Relaxed surfaces of Fe4Co5 (I4/mmm)

Miller indices refer to the conventional cell with roughly a = 8.5 Å, c = 2.8 Å. A slab's termination, or an adsorbate's site, needn't be the most stable one. Unless it was free, the lattice is the bulk crystal's, which may come from another functional.

A (301) slab with H added as an adsorbate (25 Co, 20 Fe and 1 H atoms, net moment 100.6 μB), relaxed in RPBE with the first 27 atoms held:
46
Lattice="7.4436 0 0 2.4755 7.0199 0 0 0 22.2625" pbc="T T F"
Fe 2.483 0.016 5.8
Fe 0.841 2.336 5.8
Fe 5.746 2.344 5.793
Fe 4.121 4.639 5.793
Co 0.001 0.001 5.908
Co 3.294 2.331 5.925
Co 6.601 4.672 5.915
Co 9.078 4.684 5.933
Co 7.437 7.004 5.933
Co 1.647 1.166 7.833
Fe 6.619 1.182 7.84
Co 4.969 3.517 7.815
Co 7.459 3.485 7.826
Fe 3.315 5.849 7.84
Co 5.767 5.876 7.826
Fe 4.125 1.18 7.851
Fe 2.485 3.498 7.851
Co 8.276 5.857 7.886
Co 0 0 9.881
Fe 4.971 0.002 9.896
Co 3.292 2.33 9.896
Co 5.788 2.339 9.881
Fe 8.264 2.333 9.867
Fe 1.655 4.687 9.896
Co 4.131 4.681 9.881
Co 6.627 4.69 9.867
Fe 4.948 7.018 9.867
Co 4.142 1.145 11.932
Co 1.644 1.164 11.887
Fe 6.598 1.172 11.925
Co 2.457 3.525 11.932
Co 4.949 3.502 11.925
Fe 7.432 3.522 11.908
Fe 3.3 5.833 11.925
Fe 5.793 5.837 11.908
Co 8.273 5.855 11.928
Co 2.485 0.007 13.822
Co 0.833 2.341 13.822
Co 6.632 4.694 13.832
Co 0.001 0.001 13.857
Co 3.313 2.344 13.897
Fe 5.795 2.377 13.977
Fe 4.169 4.674 13.977
Fe 9.073 4.687 13.958
Fe 7.438 6.998 13.958
H 4.413 3.123 14.953

A (301) slab with H added as an adsorbate (25 Co, 20 Fe and 1 H atoms, net moment 100.6 μB), relaxed in RPBE with the first 27 atoms held:
46
Lattice="7.4436 0 0 2.4755 7.0199 0 0 0 22.2625" pbc="T T F"
Fe 2.483 0.016 5.8
Fe 0.841 2.336 5.8
Fe 5.746 2.344 5.793
Fe 4.121 4.639 5.793
Co 0.001 0.001 5.908
Co 3.294 2.331 5.925
Co 6.601 4.672 5.915
Co 9.078 4.684 5.933
Co 7.437 7.004 5.933
Co 1.647 1.166 7.833
Fe 6.619 1.182 7.84
Co 4.969 3.517 7.815
Co 7.459 3.485 7.826
Fe 3.315 5.849 7.84
Co 5.767 5.876 7.826
Fe 4.125 1.18 7.851
Fe 2.485 3.498 7.851
Co 8.276 5.857 7.886
Co 0 0 9.881
Fe 4.971 0.002 9.896
Co 3.292 2.33 9.896
Co 5.788 2.339 9.881
Fe 8.264 2.333 9.867
Fe 1.655 4.687 9.896
Co 4.131 4.681 9.881
Co 6.627 4.69 9.867
Fe 4.948 7.018 9.867
Co 4.148 1.147 11.941
Co 1.644 1.161 11.877
Fe 6.606 1.169 11.925
Co 2.458 3.532 11.912
Co 4.945 3.5 11.945
Fe 7.431 3.519 11.911
Fe 3.298 5.838 11.92
Fe 5.795 5.839 11.913
Co 8.272 5.85 11.934
Co 2.474 0.004 13.827
Co 6.618 4.686 13.838
Co 0.831 2.332 13.863
Co 3.317 2.35 13.857
Co 9.912 7.01 13.855
Fe 5.789 2.377 13.968
Fe 4.177 4.679 13.973
Fe 9.075 4.673 13.968
Fe 7.437 6.997 13.958
H 2.038 3.098 14.867

A (301) slab with S added as an adsorbate (25 Co, 20 Fe and 1 S atoms, net moment 100.6 μB), relaxed in RPBE with the first 27 atoms held:
46
Lattice="7.4436 0 0 2.4755 7.0199 0 0 0 22.2625" pbc="T T F"
Fe 2.483 0.016 5.8
Fe 0.841 2.336 5.8
Fe 5.746 2.344 5.793
Fe 4.121 4.639 5.793
Co 0.001 0.001 5.908
Co 3.294 2.331 5.925
Co 6.601 4.672 5.915
Co 9.078 4.684 5.933
Co 7.437 7.004 5.933
Co 1.647 1.166 7.833
Fe 6.619 1.182 7.84
Co 4.969 3.517 7.815
Co 7.459 3.485 7.826
Fe 3.315 5.849 7.84
Co 5.767 5.876 7.826
Fe 4.125 1.18 7.851
Fe 2.485 3.498 7.851
Co 8.276 5.857 7.886
Co 0 0 9.881
Fe 4.971 0.002 9.896
Co 3.292 2.33 9.896
Co 5.788 2.339 9.881
Fe 8.264 2.333 9.867
Fe 1.655 4.687 9.896
Co 4.131 4.681 9.881
Co 6.627 4.69 9.867
Fe 4.948 7.018 9.867
Co 1.657 1.16 11.846
Co 4.168 1.165 11.933
Fe 6.614 1.176 11.934
Co 2.462 3.532 11.948
Fe 7.446 3.521 11.904
Fe 3.285 5.834 11.923
Fe 5.787 5.86 11.882
Co 8.266 5.851 11.938
Co 4.97 3.515 11.954
Co 2.482 0.021 13.798
Co 3.364 2.353 13.842
Co 6.592 4.747 13.848
Fe 4.964 0.019 13.939
Co 0.902 2.273 13.859
Fe 4.15 4.688 13.946
Co 2.467 6.99 13.851
Fe 5.829 2.394 14.064
Fe 9.07 4.672 14.055
S 7.473 3.521 15.498

A (301) slab with S added as an adsorbate (25 Co, 20 Fe and 1 S atoms, net moment 100.6 μB), relaxed in RPBE with the first 27 atoms held:
46
Lattice="7.4436 0 0 2.4755 7.0199 0 0 0 22.2625" pbc="T T F"
Fe 2.483 0.016 5.8
Fe 0.841 2.336 5.8
Fe 5.746 2.344 5.793
Fe 4.121 4.639 5.793
Co 0.001 0.001 5.908
Co 3.294 2.331 5.925
Co 6.601 4.672 5.915
Co 9.078 4.684 5.933
Co 7.437 7.004 5.933
Co 1.647 1.166 7.833
Fe 6.619 1.182 7.84
Co 4.969 3.517 7.815
Co 7.459 3.485 7.826
Fe 3.315 5.849 7.84
Co 5.767 5.876 7.826
Fe 4.125 1.18 7.851
Fe 2.485 3.498 7.851
Co 8.276 5.857 7.886
Co 0 0 9.881
Fe 4.971 0.002 9.896
Co 3.292 2.33 9.896
Co 5.788 2.339 9.881
Fe 8.264 2.333 9.867
Fe 1.655 4.687 9.896
Co 4.131 4.681 9.881
Co 6.627 4.69 9.867
Fe 4.948 7.018 9.867
Co 1.649 1.167 11.862
Fe 6.606 1.162 11.883
Co 4.954 3.506 11.942
Fe 7.43 3.522 11.932
Fe 3.293 5.843 11.883
Fe 5.793 5.836 11.932
Co 8.257 5.844 11.931
Co 4.141 1.166 11.967
Co 2.477 3.517 11.967
Co 0.002 0.002 13.813
Co 2.494 0.084 13.814
Co 0.909 2.324 13.814
Fe 5.903 2.255 13.948
Co 6.586 4.661 13.928
Fe 4.09 4.817 13.948
Co 3.387 2.397 14.006
Fe 9.047 4.695 13.951
Fe 7.436 6.971 13.951
S 4.934 3.492 15.534

A (301) slab (25 Co and 20 Fe atoms, net moment 100.7 μB), relaxed in RPBE with the first 27 atoms held:
45
Lattice="7.4436 0 0 2.4755 7.0199 0 0 0 22.2625" pbc="T T F"
Fe 2.483 0.016 5.8
Fe 0.841 2.336 5.8
Fe 5.746 2.344 5.793
Fe 4.121 4.639 5.793
Co 0.001 0.001 5.908
Co 3.294 2.331 5.925
Co 6.601 4.672 5.915
Co 9.078 4.684 5.933
Co 7.437 7.004 5.933
Co 1.647 1.166 7.833
Fe 6.619 1.182 7.84
Co 4.969 3.517 7.815
Co 7.459 3.485 7.826
Fe 3.315 5.849 7.84
Co 5.767 5.876 7.826
Fe 4.125 1.18 7.851
Fe 2.485 3.498 7.851
Co 8.276 5.857 7.886
Co 0 0 9.881
Fe 4.971 0.002 9.896
Co 3.292 2.33 9.896
Co 5.788 2.339 9.881
Fe 8.264 2.333 9.867
Fe 1.655 4.687 9.896
Co 4.131 4.681 9.881
Co 6.627 4.69 9.867
Fe 4.948 7.018 9.867
Co 4.148 1.145 11.937
Co 1.645 1.163 11.878
Fe 6.602 1.17 11.92
Co 2.46 3.532 11.933
Co 4.947 3.503 11.945
Fe 7.433 3.524 11.912
Fe 3.299 5.838 11.922
Fe 5.795 5.839 11.913
Co 8.27 5.854 11.929
Co 2.48 0.016 13.829
Co 0.836 2.336 13.828
Co 3.313 2.35 13.848
Co 6.626 4.685 13.839
Co 7.439 0 13.854
Fe 5.792 2.381 13.97
Fe 4.175 4.675 13.972
Fe 9.077 4.684 13.959
Fe 7.432 7.001 13.962
